Relaxed surfaces of ErPt2Si2 (P4/nmm)

Miller indices refer to the conventional cell with roughly a = 4.1 Å, c = 10.0 Å. A slab's termination, or an adsorbate's site, needn't be the most stable one. Unless it was free, the lattice is the bulk crystal's, which may come from another functional.

A (112) slab (10 Er, 20 Pt and 20 Si atoms), relaxed in r2SCAN:
50
Lattice="5.8494 0 0 0 11.4869 0 0 0 26.5987" pbc="T T F"
Si 0 10.325 7.789
Pt 0 4.419 7.925
Si 1.734 2.757 8.085
Si 4.115 2.757 8.085
Er 2.925 11.294 8.364
Er 2.925 5.667 8.483
Pt 1.408 8.566 8.454
Pt 4.442 8.566 8.454
Pt 0 1.029 8.599
Si 0 6.592 8.774
Pt 2.925 3.12 10.266
Si 2.925 8.886 10.263
Si 1.381 1.312 10.604
Si 4.468 1.312 10.604
Er 0 4.115 10.702
Pt 1.452 7.001 10.867
Pt 4.398 7.001 10.867
Er 0 9.943 10.906
Pt 2.925 11.027 11.313
Si 2.925 5.119 11.435
Pt 0 1.518 12.579
Si 0 7.508 12.781
Er 2.925 2.59 13.254
Pt 1.418 5.53 13.299
Pt 4.431 5.53 13.299
Er 2.925 8.469 13.345
Si 1.536 11.273 13.299
Si 4.314 11.273 13.299
Si 0 3.552 13.817
Pt 0 9.541 14.02
Si 2.925 5.94 15.164
Pt 2.925 0.032 15.286
Er 0 1.116 15.693
Pt 1.452 4.058 15.732
Pt 4.398 4.058 15.732
Er 0 6.945 15.897
Si 1.381 9.747 15.995
Si 4.468 9.747 15.995
Si 2.925 2.173 16.336
Pt 2.925 7.939 16.333
Si 0 4.467 17.825
Pt 0 10.03 18
Pt 1.408 2.493 18.145
Pt 4.442 2.493 18.145
Er 2.925 5.393 18.115
Er 2.925 11.253 18.234
Si 1.734 8.303 18.513
Si 4.115 8.303 18.513
Pt 0 6.641 18.674
Si 0 0.735 18.81

A (101) slab (6 Er, 12 Pt and 12 Si atoms), relaxed in r2SCAN:
30
Lattice="4.1361 0 0 0 10.7164 0 0 0 26.714" pbc="T T F"
Er 1.034 2.031 8.011
Si 3.102 4.19 8.339
Pt 1.034 9.673 8.949
Pt 1.034 5.2 9.025
Si 3.102 0.001 9.068
Si 1.034 7.407 9.945
Pt 3.102 2.224 10.021
Si 1.034 3.388 10.542
Pt 3.102 8.611 10.536
Er 3.102 5.587 11.369
Er 1.034 0.32 11.505
Si 3.102 2.557 12.398
Pt 1.034 7.887 12.394
Pt 1.034 3.733 12.897
Si 3.102 9.146 12.921
Pt 3.102 0.598 13.817
Si 1.034 5.901 13.793
Si 1.034 1.774 14.316
Pt 3.102 7.16 14.32
Er 3.102 4.011 15.209
Er 1.034 9.461 15.345
Si 3.102 0.943 16.172
Pt 1.034 6.436 16.178
Pt 1.034 2.106 16.693
Si 3.102 7.64 16.769
Si 1.034 4.33 17.646
Pt 3.102 9.847 17.689
Pt 3.102 5.374 17.765
Si 1.034 0.141 18.375
Er 3.102 2.3 18.703

A (100) slab (6 Er, 12 Pt and 12 Si atoms), relaxed in r2SCAN:
30
Lattice="4.1361 0 0 0 9.8861 0 0 0 25.6203" pbc="T T F"
Si 1.034 4.925 7.432
Pt 3.102 6.238 7.58
Si 3.102 8.731 7.599
Er 3.102 2.472 7.833
Pt 1.034 9.817 7.915
Pt 1.034 3.731 9.638
Si 3.102 4.982 9.59
Er 1.034 7.377 9.649
Pt 3.102 0.017 9.848
Si 1.034 1.376 9.816
Pt 3.102 6.136 11.717
Pt 1.034 0.012 11.837
Er 3.102 2.568 11.804
Si 1.034 4.895 11.758
Si 3.102 8.482 11.783
Si 1.034 1.405 13.838
Er 1.034 7.318 13.816
Pt 3.102 9.874 13.783
Pt 1.034 3.75 13.903
Si 3.102 4.991 13.862
Si 3.102 8.51 15.805
Pt 1.034 9.869 15.772
Er 3.102 2.509 15.971
Si 1.034 4.904 16.031
Pt 3.102 6.155 15.982
Pt 3.102 0.07 17.706
Er 1.034 7.414 17.787
Si 1.034 1.155 18.021
Pt 1.034 3.648 18.04
Si 3.102 4.961 18.188

A (103) slab (8 Er, 16 Pt and 16 Si atoms), relaxed in r2SCAN:
40
Lattice="4.1361 0 0 0 15.8651 0 0 0 24.3007" pbc="T T F"
Si 3.102 2.343 7.634
Pt 3.102 15.739 7.928
Si 1.034 7.609 7.975
Pt 1.034 10.104 8.064
Er 3.102 5.362 8.437
Pt 1.034 3.091 8.511
Er 1.034 13.358 8.503
Si 1.034 0.665 8.734
Si 3.102 10.951 8.672
Pt 3.102 8.427 9.005
Si 3.102 14.901 10.139
Pt 1.034 6.916 10.338
Si 1.034 4.469 10.402
Pt 3.102 12.491 10.502
Er 3.102 2.178 10.801
Er 1.034 10.108 10.972
Pt 1.034 15.682 11.068
Si 3.102 7.806 11.376
Si 1.034 13.28 11.53
Pt 3.102 5.362 11.594
Pt 1.034 3.723 12.706
Si 3.102 11.67 12.771
Si 1.034 1.28 12.925
Pt 3.102 9.269 13.233
Er 3.102 14.843 13.329
Er 1.034 6.908 13.5
Pt 1.034 12.46 13.798
Si 3.102 4.616 13.899
Pt 3.102 2.169 13.962
Si 1.034 10.05 14.162
Pt 1.034 0.659 15.296
Si 3.102 8.42 15.567
Si 1.034 14 15.629
Pt 3.102 5.995 15.79
Er 3.102 11.593 15.798
Er 1.034 3.724 15.864
Pt 3.102 14.847 16.237
Si 3.102 1.476 16.326
Pt 1.034 9.212 16.373
Si 1.034 6.743 16.667
